Relaxed structures from a DFT study of a Si vacancy near the interface of SiO2 on Si(001) under 1.5% biaxial tension

They can include metastable forms and reference structures, such as a clean host or a free molecule. Learned potentials proposed many of the starting structures, and made any amorphous part.

A periodic cell (H6O69Si132, charge +2), relaxed in r2SCAN:
207
Lattice="11.0519 0 0 0 11.0519 0 0.5807 0.1501 29.684" pbc="T T T"
O 2.854 8.29 0.179
O 8.457 2.709 0.278
Si 4.436 4.167 0.641
Si 1.693 7.191 0.615
Si 3.975 9.427 0.631
Si 1.298 1.256 0.707
Si 7.576 7.467 0.747
Si 9.283 9.217 0.695
Si 7.348 1.582 0.766
Si 9.576 3.788 0.849
Si 2.861 5.48 1.865
Si 8.436 5.567 1.95
Si 0.077 8.303 1.948
Si 5.666 8.293 1.918
Si 5.74 2.789 2.036
Si 2.848 11.038 1.971
Si 8.415 10.973 2.057
Si 0.06 2.618 2.167
Si 4.293 6.833 3.247
Si 4.286 1.362 3.292
Si 1.511 4.11 3.301
Si 9.855 6.85 3.339
Si 1.462 9.662 3.327
Si 7.073 4.187 3.365
Si 6.95 9.669 3.367
Si 9.774 1.238 3.471
Si 2.886 8.23 4.606
Si 8.399 8.239 4.649
Si 2.896 2.728 4.654
Si 8.409 2.725 4.706
Si 0.157 5.47 4.695
Si 5.635 5.496 4.696
Si 5.612 11.043 4.714
Si 0.129 10.959 4.78
Si 1.522 1.337 6.028
Si 7.016 1.354 6.047
Si 4.268 4.087 6.035
Si 9.819 4.082 6.03
Si 1.536 6.859 6.014
Si 7.031 6.868 6.023
Si 4.237 9.611 6.002
Si 9.77 9.58 6.061
Si 5.639 2.702 7.401
Si 11.187 2.699 7.384
Si 2.897 5.478 7.385
Si 8.415 5.457 7.355
Si 5.631 8.241 7.36
Si 11.179 8.202 7.381
Si 2.872 10.983 7.37
Si 8.395 10.995 7.385
Si 4.26 1.286 8.722
Si 9.8 1.312 8.728
Si 1.521 4.068 8.718
Si 7.036 4.089 8.717
Si 9.797 6.813 8.712
Si 4.277 6.859 8.74
Si 1.497 9.601 8.721
Si 7.008 9.605 8.719
Si 8.391 8.195 10.03
Si 2.911 2.691 10.059
Si 8.401 2.695 10.068
Si 11.184 5.439 10.06
Si 5.672 5.465 10.074
Si 2.878 8.233 10.092
Si 5.599 10.937 10.09
Si 11.176 10.97 10.078
Si 1.554 1.29 11.392
Si 7.001 1.284 11.37
Si 9.82 4.044 11.412
Si 4.294 4.083 11.405
Si 1.514 6.806 11.401
Si 7.041 6.837 11.439
Si 9.769 9.548 11.364
Si 4.252 9.559 11.515
Si 11.222 2.658 12.714
Si 11.13 8.152 12.709
Si 8.33 10.896 12.67
Si 5.632 2.678 12.775
Si 2.92 5.449 12.757
Si 8.461 5.496 12.788
Si 2.892 11.016 12.839
Si 5.629 8.108 12.87
Si 9.788 1.193 13.871
Si 7.305 3.846 13.924
Si 1.456 9.513 14.004
Si 1.536 4.061 14.056
Si 6.955 9.609 14.129
Si 4.278 1.379 14.238
Si 9.845 6.822 14.212
Si 4.294 6.674 14.289
Si 11.044 10.839 15.265
Si 8.627 2.595 15.358
Si 2.863 8.238 15.364
Si 8.342 8.219 15.446
Si 3.125 3.054 15.513
Si 11.296 5.426 15.477
Si 5.676 11.041 15.545
O 1.04 0.817 15.987
Si 4.313 4.99 16.225
Si 10.323 3.641 16.631
Si 4.084 9.713 16.697
Si 7.386 1.182 16.754
Si 1.835 6.659 16.752
Si 9.473 9.878 16.813
O 2.44 2.638 16.987
Si 0.922 2.022 17.076
O 3.139 5.713 17.148
O 5.596 4.587 17.181
Si 7.286 7.535 17.347
O 8.453 11.078 17.312
H 3.166 10.626 17.436
O 6.865 2.265 17.877
H 9.805 3.967 17.975
O 1.137 7.294 18.077
O 10.178 9.094 18.055
Si 5.521 8.787 18.243
O 0.453 1.289 18.431
Si 6.404 3.76 18.358
O 7.702 4.687 18.733
Si 10.86 7.82 18.834
O 9.812 6.564 18.879
O 6.08 10.141 18.979
Si 8.227 6.201 19.075
O 4.994 7.747 19.39
O 5.473 3.542 19.642
Si 11.105 1.355 20.002
O 9.492 1.251 20.249
O 4.846 1.018 20.326
O 11.305 8.382 20.272
O 0.604 2.777 20.508
Si 5.755 10.748 20.46
O 7.905 6.523 20.619
Si 4.736 2.586 20.738
O 0.696 11.063 20.666
O 3.192 2.993 20.767
Si 4.721 7.968 20.99
O 7.168 0.116 21.096
O 1.719 5.166 21.082
Si 11.088 9.684 21.229
Si 1.774 3.538 21.331
O 3.204 7.486 21.265
O 4.983 9.559 21.271
O 9.48 9.916 21.33
Si 8.738 0.31 21.358
O 5.719 7.065 21.877
Si 2.448 6.268 22.034
Si 7.17 6.371 22.068
O 5.453 2.776 22.168
O 7.092 4.804 22.47
O 0.692 9.376 22.657
O 8.92 0.976 22.805
O 3.577 5.415 22.824
O 1.487 3.124 22.855
O 1.422 6.89 23.104
O 7.95 7.178 23.22
Si 6.31 3.609 23.255
H 1.955 3.544 23.587
Si 0.731 8.195 23.76
O 7.27 2.578 24.051
Si 8.204 1.257 24.222
O 10.301 7.785 24.187
O 5.335 4.301 24.347
Si 3.998 5.201 24.364
Si 8.811 7.373 24.58
O 7.337 10.986 24.656
O 2.757 4.362 25.01
O 1.53 8.711 25.047
O 4.227 6.636 25.059
O 9.413 1.563 25.254
O 8.845 5.945 25.361
O 5.653 8.892 25.424
O 8.201 8.584 25.482
H 2.997 10.704 25.611
Si 7.049 9.718 25.651
O 0.794 2.749 25.847
Si 4.737 7.74 26.136
Si 2.319 9.539 26.189
Si 10.357 2.283 26.346
Si 2.068 3.646 26.293
O 9.591 3.67 26.753
Si 9.139 5.236 26.79
O 3.45 8.501 26.779
O 3.202 2.719 26.976
O 5.426 4.194 27.126
O 6.997 10.372 27.138
O 5.599 6.888 27.235
O 1.637 4.831 27.293
O 1.256 10.079 27.302
O 10.609 1.153 27.505
O 5.412 1.474 27.473
O 10.341 6.09 27.503
O 7.76 5.332 27.628
Si 4.64 2.88 27.692
Si 6.166 5.478 27.815
Si 6.215 0.257 28.194
Si 11.262 10.896 28.235
Si 0.612 5.57 28.288
O 10.137 9.86 28.815
O 1.445 6.766 28.999
H 7.854 7.373 29.003
O 5.183 10.353 29.015
O 7.305 0.956 29.162
O 4.44 3.192 29.276
O 11.139 4.471 29.349
H 2.439 2.295 29.371
O 5.859 5.408 29.418
O 0.946 0.317 29.599

A periodic cell (H6O69Si132, charge +2), relaxed in r2SCAN:
207
Lattice="11.0519 0 0 0 11.0519 0 0.5807 0.1501 29.684" pbc="T T T"
O 2.859 8.285 0.178
O 8.461 2.707 0.273
Si 4.444 4.169 0.643
Si 1.698 7.186 0.615
Si 3.982 9.421 0.631
Si 1.311 1.249 0.707
Si 9.293 9.217 0.704
Si 7.354 1.578 0.764
Si 9.582 3.785 0.842
Si 7.587 7.467 0.752
Si 2.868 5.479 1.867
Si 8.45 5.564 1.948
Si 5.674 8.293 1.917
Si 5.751 2.788 2.036
Si 0.088 8.3 1.952
Si 2.86 11.034 1.972
Si 8.423 10.974 2.059
Si 0.065 2.614 2.159
Si 4.304 6.833 3.25
Si 4.295 1.361 3.294
Si 1.516 4.105 3.3
Si 9.866 6.848 3.343
Si 1.474 9.661 3.331
Si 7.085 4.187 3.367
Si 6.958 9.667 3.369
Si 9.784 1.24 3.475
Si 2.9 8.232 4.609
Si 8.408 8.239 4.65
Si 2.902 2.726 4.655
Si 8.423 2.728 4.708
Si 0.168 5.468 4.698
Si 5.648 5.499 4.696
Si 5.622 11.042 4.716
Si 0.141 10.964 4.781
Si 1.532 1.337 6.042
Si 7.03 1.355 6.045
Si 4.277 4.088 6.029
Si 9.83 4.084 6.039
Si 1.551 6.859 6.015
Si 7.044 6.869 6.032
Si 4.251 9.61 6.011
Si 9.785 9.581 6.057
Si 0.145 2.704 7.398
Si 5.649 2.708 7.392
Si 2.913 5.479 7.384
Si 8.43 5.462 7.367
Si 5.645 8.242 7.373
Si 11.191 8.207 7.375
Si 2.886 10.981 7.382
Si 8.411 10.998 7.382
Si 4.281 1.294 8.721
Si 9.807 1.31 8.737
Si 1.535 4.083 8.727
Si 7.041 4.088 8.717
Si 9.82 6.826 8.72
Si 1.512 9.586 8.729
Si 7.035 9.609 8.723
Si 4.293 6.849 8.75
Si 8.418 8.204 10.045
Si 2.934 2.706 10.055
Si 8.393 2.695 10.073
Si 5.7 5.469 10.094
Si 11.204 5.463 10.076
Si 2.884 8.206 10.104
Si 5.628 10.952 10.085
Si 11.188 10.963 10.078
Si 1.571 1.3 11.365
Si 7.006 1.289 11.406
Si 4.313 4.086 11.422
Si 9.805 4.072 11.384
Si 9.792 9.556 11.392
Si 1.532 6.8 11.472
Si 7.079 6.842 11.458
Si 4.293 9.538 11.47
Si 11.205 2.678 12.644
Si 8.347 10.902 12.7
Si 5.636 2.7 12.818
Si 2.963 5.423 12.823
Si 8.502 5.51 12.83
Si 11.138 8.168 12.773
Si 2.927 10.989 12.761
Si 5.664 8.133 12.858
Si 9.808 1.243 13.861
Si 7.301 3.884 13.971
Si 1.514 4.014 14.042
Si 1.505 9.568 14.005
Si 7.017 9.568 14.149
Si 4.332 1.259 14.214
Si 4.345 6.72 14.297
Si 9.867 6.835 14.299
Si 11.141 10.965 15.235
Si 2.562 2.349 15.373
Si 8.651 2.624 15.379
Si 2.902 8.306 15.376
Si 0.356 5.432 15.528
Si 8.365 8.247 15.567
Si 5.743 10.999 15.56
O 1.172 1.174 15.829
Si 4.999 5.867 16.579
Si 10.276 3.752 16.699
Si 4.099 9.779 16.746
Si 7.441 1.167 16.76
Si 1.993 6.696 16.799
Si 9.58 9.918 16.77
O 2.42 2.748 16.996
O 5.552 4.385 17.081
Si 0.868 2.19 17.212
O 3.449 5.984 17.212
Si 6.898 7.31 17.236
H 3.151 10.767 17.344
O 8.53 11.086 17.298
O 6.906 2.204 17.91
H 9.743 4.085 18.03
O 10.3 9.14 18.008
O 1.137 7.219 18.087
Si 6.394 3.698 18.33
Si 5.512 8.815 18.299
O 0.447 1.195 18.389
O 7.654 4.666 18.717
O 9.681 6.635 18.742
Si 10.832 7.796 18.78
Si 8.097 6.233 18.996
O 6.139 10.123 19.055
O 4.913 7.795 19.434
O 5.451 3.505 19.612
Si 11.109 1.281 19.991
O 4.842 0.993 20.344
O 9.503 1.214 20.257
O 11.239 8.302 20.255
O 0.645 2.714 20.431
Si 5.766 10.739 20.519
O 7.856 6.532 20.57
O 0.694 10.981 20.625
Si 4.74 2.566 20.734
O 3.195 2.972 20.776
Si 4.688 7.979 21.04
O 1.709 5.136 21.071
O 7.165 0.134 21.17
Si 11.065 9.611 21.207
Si 1.768 3.506 21.31
O 3.173 7.488 21.324
O 4.98 9.563 21.339
O 9.467 9.886 21.336
Si 8.747 0.288 21.386
O 5.698 7.053 21.891
Si 2.427 6.234 22.045
Si 7.161 6.369 22.037
O 5.463 2.77 22.156
O 7.096 4.8 22.444
O 0.696 9.311 22.622
O 8.97 0.956 22.826
O 1.431 3.083 22.822
O 3.563 5.375 22.816
O 1.388 6.824 23.122
Si 6.324 3.606 23.238
O 7.96 7.166 23.188
H 1.888 3.494 23.565
Si 0.723 8.156 23.755
O 7.291 2.573 24.025
Si 8.215 1.248 24.225
O 10.29 7.783 24.195
O 5.347 4.291 24.333
Si 3.999 5.176 24.355
Si 8.796 7.361 24.563
O 7.333 10.982 24.647
O 2.763 4.33 25
O 4.223 6.617 25.044
O 1.534 8.694 25.024
O 9.406 1.552 25.276
O 8.833 5.936 25.352
O 5.636 8.889 25.412
O 8.178 8.57 25.461
Si 7.035 9.712 25.639
H 2.994 10.686 25.601
O 0.794 2.742 25.849
Si 4.729 7.726 26.122
Si 2.312 9.522 26.175
Si 2.07 3.637 26.294
Si 10.357 2.279 26.357
O 9.593 3.67 26.753
Si 9.138 5.235 26.784
O 3.439 8.48 26.767
O 3.2 2.714 26.99
O 5.426 4.188 27.123
O 6.99 10.366 27.127
O 5.597 6.88 27.22
O 1.638 4.835 27.279
O 1.244 10.065 27.281
O 10.618 1.153 27.517
O 5.414 1.47 27.475
O 10.342 6.09 27.492
O 7.76 5.331 27.625
Si 4.643 2.876 27.697
Si 6.166 5.475 27.81
Si 6.218 0.25 28.192
Si 11.272 10.889 28.234
Si 0.614 5.569 28.28
O 10.146 9.859 28.823
O 1.446 6.76 29
H 7.867 7.373 29.007
O 5.187 10.346 29.013
O 7.311 0.946 29.161
O 4.451 3.189 29.282
O 11.139 4.465 29.336
H 2.451 2.297 29.378
O 5.859 5.41 29.413
O 0.979 0.302 29.587

A periodic cell (H6O69Si132, charge +1, net moment 1 μB), relaxed in r2SCAN:
207
Lattice="11.0519 0 0 0 11.0519 0 0.5807 0.1501 29.684" pbc="T T T"
O 2.864 8.281 0.176
O 8.462 2.704 0.271
Si 1.702 7.183 0.625
Si 3.985 9.417 0.639
Si 1.316 1.249 0.718
Si 4.449 4.167 0.654
Si 9.299 9.216 0.715
Si 7.357 1.575 0.772
Si 9.583 3.781 0.849
Si 7.593 7.466 0.76
Si 2.873 5.477 1.871
Si 5.679 8.292 1.921
Si 5.756 2.786 2.04
Si 8.457 5.562 1.951
Si 0.095 8.298 1.957
Si 2.865 11.03 1.977
Si 8.426 10.974 2.064
Si 0.065 2.612 2.165
Si 4.3 1.358 3.301
Si 1.522 4.099 3.306
Si 4.311 6.83 3.257
Si 9.872 6.844 3.349
Si 1.48 9.658 3.341
Si 7.094 4.183 3.373
Si 6.964 9.665 3.376
Si 9.79 1.235 3.484
Si 2.907 8.228 4.612
Si 2.908 2.721 4.659
Si 8.43 2.725 4.713
Si 0.174 5.463 4.702
Si 5.658 5.493 4.697
Si 8.415 8.237 4.654
Si 5.629 11.04 4.721
Si 0.149 10.961 4.786
Si 4.287 4.085 6.031
Si 9.836 4.08 6.047
Si 1.558 6.855 6.02
Si 7.05 6.864 6.036
Si 4.257 9.607 6.017
Si 1.538 1.335 6.051
Si 7.037 1.351 6.053
Si 9.79 9.579 6.064
Si 0.152 2.701 7.405
Si 5.657 2.705 7.396
Si 2.924 5.474 7.381
Si 8.436 5.459 7.371
Si 0.144 8.201 7.377
Si 5.654 8.238 7.375
Si 2.894 10.979 7.386
Si 8.419 10.994 7.388
Si 4.291 1.292 8.728
Si 9.808 1.313 8.748
Si 1.548 4.085 8.727
Si 7.048 4.085 8.727
Si 9.826 6.821 8.725
Si 1.516 9.585 8.732
Si 7.038 9.604 8.728
Si 4.301 6.845 8.753
Si 8.421 8.197 10.047
Si 2.944 2.706 10.057
Si 8.4 2.694 10.085
Si 5.704 5.468 10.099
Si 11.216 5.452 10.071
Si 2.89 8.205 10.103
Si 5.643 10.949 10.089
Si 11.193 10.96 10.076
Si 1.571 1.304 11.363
Si 6.991 1.302 11.422
Si 4.321 4.081 11.434
Si 9.808 4.093 11.39
Si 9.789 9.56 11.392
Si 1.532 6.801 11.47
Si 7.089 6.834 11.469
Si 4.297 9.54 11.471
Si 11.203 2.675 12.634
Si 8.35 10.909 12.694
Si 5.663 2.718 12.829
Si 2.963 5.425 12.821
Si 8.497 5.476 12.826
Si 11.135 8.168 12.768
Si 2.929 10.993 12.757
Si 5.665 8.128 12.857
Si 9.796 1.259 13.869
Si 1.507 4.016 14.033
Si 1.498 9.575 14
Si 7.183 4.016 14.1
Si 7.013 9.576 14.141
Si 4.332 1.276 14.199
Si 4.332 6.732 14.302
Si 9.85 6.83 14.277
Si 11.133 10.97 15.217
Si 8.624 2.643 15.339
Si 2.559 2.354 15.364
Si 2.891 8.314 15.37
Si 0.341 5.432 15.517
Si 8.361 8.25 15.556
Si 5.739 11.012 15.552
O 1.168 1.175 15.825
Si 4.979 5.869 16.565
Si 7.446 1.189 16.74
Si 10.251 3.747 16.679
Si 4.096 9.786 16.736
Si 1.976 6.702 16.783
Si 9.572 9.926 16.756
O 2.408 2.756 16.988
O 5.516 4.394 17.107
Si 0.854 2.199 17.193
O 3.43 5.995 17.211
Si 6.888 7.309 17.219
H 3.155 10.772 17.349
O 8.526 11.098 17.288
O 6.893 2.208 17.905
H 9.744 4.093 18.018
O 10.285 9.153 18.008
O 1.122 7.226 18.078
Si 6.381 3.7 18.327
Si 5.504 8.811 18.285
O 0.448 1.211 18.387
O 7.64 4.67 18.721
O 9.669 6.642 18.739
Si 10.819 7.804 18.765
Si 8.083 6.239 18.982
O 6.136 10.112 19.059
O 4.904 7.796 19.431
O 5.454 3.498 19.625
Si 11.104 1.283 19.981
O 11.229 8.302 20.247
O 9.499 1.213 20.255
O 4.837 0.985 20.354
O 0.636 2.71 20.449
Si 5.764 10.73 20.515
O 7.849 6.535 20.564
O 0.688 10.981 20.616
Si 4.739 2.559 20.737
O 3.192 2.963 20.788
Si 4.686 7.976 21.033
O 1.708 5.131 21.075
O 7.162 0.131 21.172
Si 11.061 9.61 21.195
Si 1.765 3.501 21.316
O 3.17 7.486 21.327
O 4.981 9.557 21.345
O 9.464 9.887 21.342
Si 8.743 0.289 21.381
O 5.691 7.046 21.89
Si 2.425 6.232 22.044
Si 7.157 6.366 22.026
O 5.457 2.762 22.166
O 7.094 4.796 22.438
O 0.699 9.311 22.61
O 8.965 0.959 22.823
O 1.431 3.089 22.833
O 3.559 5.374 22.82
O 1.384 6.822 23.122
Si 6.323 3.605 23.236
O 7.952 7.159 23.186
H 1.897 3.5 23.571
Si 0.72 8.159 23.745
O 7.291 2.576 24.028
Si 8.216 1.25 24.223
O 10.283 7.792 24.18
O 5.351 4.296 24.333
Si 4 5.177 24.357
Si 8.793 7.361 24.556
O 7.334 10.984 24.649
O 2.768 4.329 25.006
O 4.224 6.619 25.043
O 1.527 8.698 25.017
O 9.41 1.554 25.271
O 8.843 5.938 25.349
O 5.634 8.891 25.417
O 8.175 8.569 25.456
Si 7.035 9.714 25.642
H 2.991 10.684 25.597
O 0.797 2.741 25.854
Si 4.727 7.726 26.124
Si 2.306 9.521 26.172
Si 2.073 3.636 26.3
Si 10.358 2.279 26.358
O 9.591 3.67 26.746
Si 9.141 5.237 26.784
O 3.432 8.478 26.761
O 3.203 2.712 26.993
O 5.427 4.185 27.122
O 6.993 10.367 27.128
O 5.593 6.878 27.22
O 1.64 4.836 27.28
O 1.238 10.066 27.275
O 10.614 1.15 27.514
O 5.416 1.468 27.477
O 10.347 6.088 27.492
O 7.759 5.335 27.615
Si 4.646 2.874 27.703
Si 6.165 5.473 27.813
Si 6.221 0.248 28.2
Si 11.271 10.889 28.239
Si 0.616 5.566 28.289
O 10.15 9.859 28.829
O 1.449 6.756 29.005
H 7.878 7.373 29.013
O 5.19 10.341 29.014
O 7.314 0.946 29.163
O 4.456 3.189 29.284
O 11.138 4.455 29.332
H 2.457 2.3 29.392
O 5.863 5.406 29.413
O 0.989 0.307 29.58

A periodic cell (H6O69Si132, charge -1, net moment 1 μB), relaxed in r2SCAN:
207
Lattice="11.0519 0 0 0 11.0519 0 0.5807 0.1501 29.684" pbc="T T T"
O 2.849 8.305 0.154
O 8.445 2.725 0.263
Si 4.454 4.176 0.642
Si 1.691 7.204 0.615
Si 3.974 9.439 0.624
Si 1.301 1.281 0.711
Si 9.291 9.237 0.714
Si 7.347 1.589 0.772
Si 7.579 7.49 0.758
Si 9.557 3.802 0.861
Si 2.865 5.494 1.851
Si 5.661 8.318 1.917
Si 5.747 2.802 2.039
Si 8.433 5.585 1.957
Si 0.086 8.316 1.952
Si 2.849 11.055 1.963
Si 8.416 10.995 2.065
Si 0.042 2.629 2.168
Si 4.282 1.382 3.296
Si 1.508 4.127 3.297
Si 4.289 6.854 3.251
Si 9.853 6.871 3.346
Si 1.464 9.684 3.336
Si 7.07 4.207 3.38
Si 6.946 9.692 3.375
Si 9.769 1.259 3.493
Si 2.885 8.253 4.612
Si 2.896 2.753 4.653
Si 8.408 2.752 4.722
Si 0.154 5.493 4.696
Si 5.63 5.522 4.7
Si 8.397 8.265 4.654
Si 5.61 11.069 4.721
Si 0.133 10.985 4.79
Si 1.523 1.373 6.04
Si 4.264 4.117 6.043
Si 9.817 4.113 6.047
Si 1.527 6.887 6.024
Si 7.027 6.896 6.033
Si 4.234 9.64 6.015
Si 7.011 1.383 6.064
Si 9.767 9.607 6.071
Si 5.643 2.746 7.414
Si 11.189 2.734 7.398
Si 2.88 5.497 7.388
Si 8.411 5.493 7.371
Si 11.169 8.236 7.393
Si 5.631 8.272 7.371
Si 2.877 11.026 7.38
Si 8.397 11.027 7.397
Si 4.263 1.342 8.737
Si 9.798 1.354 8.743
Si 9.79 6.848 8.738
Si 4.261 6.879 8.731
Si 7.004 9.643 8.736
Si 1.487 9.652 8.726
Si 1.504 4.111 8.754
Si 7.047 4.122 8.752
Si 2.905 2.731 10.087
Si 8.433 2.734 10.111
Si 5.648 5.5 10.079
Si 11.156 5.468 10.102
Si 8.385 8.229 10.056
Si 2.865 8.268 10.065
Si 5.623 11.011 10.094
Si 11.17 11.024 10.095
Si 1.536 1.349 11.435
Si 7.008 1.349 11.42
Si 4.284 4.118 11.44
Si 1.497 6.866 11.402
Si 7.006 6.872 11.446
Si 4.254 9.611 11.447
Si 9.756 9.612 11.386
Si 9.807 4.102 11.512
Si 2.939 5.559 12.749
Si 11.1 8.203 12.722
Si 8.352 10.962 12.726
Si 5.663 2.739 12.807
Si 11.278 2.737 12.826
Si 8.327 5.464 12.825
Si 5.609 8.216 12.82
Si 2.884 11.002 12.798
Si 9.797 1.275 13.966
Si 1.462 9.541 14.03
Si 4.346 1.293 14.105
Si 1.606 4.235 14.143
Si 9.665 6.902 14.123
Si 6.965 9.625 14.15
Si 4.364 6.766 14.242
Si 6.984 4.091 14.262
Si 11.101 5.528 15.335
Si 11.132 10.923 15.31
Si 8.534 2.651 15.374
Si 2.862 8.216 15.365
Si 8.276 8.215 15.535
Si 5.658 11.049 15.568
Si 5.487 5.068 15.901
O 1.171 0.928 15.974
Si 3.095 4.126 16.122
Si 10.31 3.689 16.562
Si 1.613 6.674 16.644
Si 4.086 9.676 16.721
Si 9.529 9.831 16.73
Si 7.436 1.128 16.796
Si 1.023 2.164 17.02
O 2.639 5.456 17.029
O 2.502 2.876 17.081
Si 6.876 6.961 17.051
O 8.494 11.004 17.241
O 5.805 4.076 17.255
H 3.196 10.57 17.52
H 9.922 4.068 17.938
O 1.018 7.314 18.022
O 10.118 9.126 18.092
O 7.081 1.961 18.169
Si 5.511 8.542 18.153
O 0.527 1.402 18.382
Si 6.599 3.482 18.512
O 9.674 6.572 18.814
Si 10.74 7.796 18.789
O 7.833 4.476 18.918
Si 8.105 6.1 18.965
O 6.155 9.859 18.956
O 4.872 7.605 19.358
O 5.61 3.361 19.784
Si 11.148 1.279 19.925
O 9.536 1.154 20.192
O 4.888 0.839 20.318
O 11.22 8.265 20.268
Si 5.807 10.557 20.38
O 7.787 6.502 20.533
O 0.727 10.941 20.523
O 0.631 2.628 20.621
Si 4.788 2.396 20.776
O 3.246 2.841 20.787
Si 4.665 7.853 20.942
O 7.208 11.02 21.032
O 1.737 5.019 21.101
O 5.002 9.423 21.249
Si 11.118 9.603 21.171
Si 8.76 0.251 21.307
O 3.137 7.413 21.279
Si 1.836 3.393 21.363
O 9.538 9.887 21.418
O 5.625 6.929 21.864
Si 2.413 6.171 22.024
Si 7.102 6.28 21.976
O 5.434 2.582 22.26
O 7.047 4.705 22.396
O 0.793 9.306 22.584
O 8.864 1.005 22.731
O 3.554 5.354 22.836
O 1.61 3.008 22.913
O 1.364 6.775 23.095
Si 6.296 3.534 23.24
O 7.871 7.077 23.167
H 2.065 3.49 23.61
Si 0.705 8.128 23.686
O 10.229 7.801 24.033
O 7.292 2.579 24.098
Si 8.222 1.25 24.181
O 5.344 4.268 24.333
Si 4.018 5.18 24.358
Si 8.768 7.337 24.481
O 7.369 10.972 24.64
O 4.265 6.628 25.024
O 1.443 8.607 25.033
O 2.785 4.371 25.054
O 9.465 1.541 25.186
O 8.88 5.931 25.304
O 8.166 8.537 25.414
O 5.635 8.915 25.43
H 2.915 10.625 25.49
Si 7.056 9.708 25.628
O 0.813 2.752 25.86
Si 4.731 7.736 26.113
Si 2.257 9.478 26.125
Si 10.364 2.272 26.31
Si 2.088 3.639 26.318
O 9.576 3.655 26.701
Si 9.15 5.231 26.739
O 3.413 8.472 26.725
O 3.22 2.698 26.986
O 5.436 4.192 27.108
O 7.024 10.364 27.119
O 5.587 6.889 27.221
O 1.224 10.059 27.247
O 1.659 4.812 27.332
O 10.595 1.141 27.47
O 5.442 1.469 27.454
O 10.361 6.069 27.452
O 7.766 5.352 27.569
Si 4.666 2.873 27.689
Si 6.174 5.481 27.796
Si 6.238 0.246 28.185
Si 11.267 10.897 28.212
Si 0.611 5.57 28.292
O 10.15 9.877 28.824
O 1.429 6.78 28.992
H 7.869 7.394 29.008
O 5.193 10.345 28.989
O 7.318 0.95 29.157
O 4.478 3.188 29.268
O 11.108 4.484 29.343
H 2.447 2.361 29.412
O 5.882 5.404 29.396
O 1.003 0.347 29.528
